Relaxed surfaces of Zn3CdSe4 (I-42m)

Miller indices refer to the conventional cell with roughly a = 5.8 Å, c = 11.5 Å. A slab's termination, or an adsorbate's site, needn't be the most stable one. Unless it was free, the lattice is the bulk crystal's, which may come from another functional.

A (110) slab (3 Cd, 12 Se and 9 Zn atoms), relaxed in r2SCAN+rVV10 with the first 8 atoms held:
24
Lattice="7.036 0 0 -2.3214 6.642 0 0 0 24.6747" pbc="T T F"
Zn 0 0 11.263
Se 2.338 0.698 11.263
Cd 2.357 3.321 11.263
Se 4.827 4.204 11.263
Se 5.811 0.87 13.185
Zn 3.518 0 13.299
Zn -1.161 3.321 13.299
Se 1.132 4.191 13.412
Se 2.575 0.817 7.05
Se 4.793 3.942 7.05
Cd -2.01 6.421 7.643
Zn 2.682 3.091 7.692
Se 1.117 4.201 9.105
Zn 3.484 0.033 9.159
Zn 5.833 3.342 9.159
Se 5.783 0.889 9.365
Se 2.42 0.902 15.295
Se 4.661 4.06 15.295
Cd 6.968 0.049 15.441
Zn 2.308 3.356 15.43
Zn -0.866 3.087 16.887
Zn 1.514 6.441 16.887
Se 1.218 4.13 17.461
Se 5.832 0.855 17.67

A (102) slab (6 Cd, 24 Se and 18 Zn atoms), relaxed in r2SCAN+rVV10:
48
Lattice="5.7595 0 0 0 16.2592 0 0 0 24.752" pbc="T T F"
Se 1.248 6.124 6.979
Se 1.589 2.18 7.113
Se 1.517 14.08 7.138
Se 1.481 10.13 7.214
Cd 0.334 0.024 7.755
Zn 0.322 4.083 7.79
Zn 0.311 8.148 7.803
Zn 0.338 12.13 7.835
Cd 2.757 6.106 9.12
Zn 2.773 2.029 9.226
Zn 2.801 10.151 9.248
Zn 2.779 14.205 9.199
Se 4.179 12.187 9.269
Se 4.287 3.972 9.376
Se 4.309 8.216 9.405
Se 4.135 16.242 9.447
Se 1.26 2.023 11.201
Se 1.449 10.042 11.332
Se 1.455 14.317 11.304
Zn 5.676 4.069 11.405
Se 1.319 6.073 11.381
Zn 5.694 8.101 11.446
Cd 5.678 12.183 11.448
Zn 5.661 16.23 11.4
Cd 2.799 2.005 13.304
Zn 2.814 6.087 13.306
Zn 2.796 10.119 13.347
Se 4.329 4.146 13.42
Se 4.198 8.115 13.371
Zn 2.781 14.218 13.352
Se 4.335 16.13 13.448
Se 4.14 12.165 13.551
Se 1.429 5.972 15.347
Se 1.255 14.206 15.305
Se 1.408 10.216 15.376
Se 1.3 2.001 15.483
Zn 5.681 4.037 15.504
Zn 5.653 12.159 15.526
Cd 5.637 8.082 15.632
Zn 5.658 16.242 15.553
Zn 3.218 2.058 16.917
Zn 3.191 6.04 16.949
Zn 3.201 10.105 16.962
Cd 3.214 14.164 16.996
Se 4.361 4.058 17.538
Se 4.397 0.108 17.614
Se 4.469 12.008 17.638
Se 4.128 8.063 17.773

A (001) slab (3 Cd, 12 Se and 9 Zn atoms), relaxed in r2SCAN+rVV10:
24
Lattice="5.7595 0 0 0 5.7595 0 0 0 31.5925" pbc="T T F"
Zn 0 2.88 8.392
Se 1.671 1.376 8.481
Se 4.088 4.383 8.481
Cd 0 0 10.042
Zn 2.88 2.88 10.033
Se 4.247 1.529 11.559
Se 1.512 4.23 11.559
Zn 2.88 0 12.914
Zn 0 2.88 12.938
Se 1.364 1.356 14.293
Se 4.396 4.403 14.293
Zn 0 0 15.796
Cd 2.88 2.88 15.796
Se 4.396 1.356 17.3
Se 1.364 4.403 17.3
Zn 2.88 0 18.679
Zn 0 2.88 18.655
Se 1.512 1.529 20.034
Se 4.247 4.23 20.034
Cd 0 0 21.55
Zn 2.88 2.88 21.559
Se 4.088 1.376 23.111
Se 1.671 4.383 23.111
Zn 0 2.88 23.2
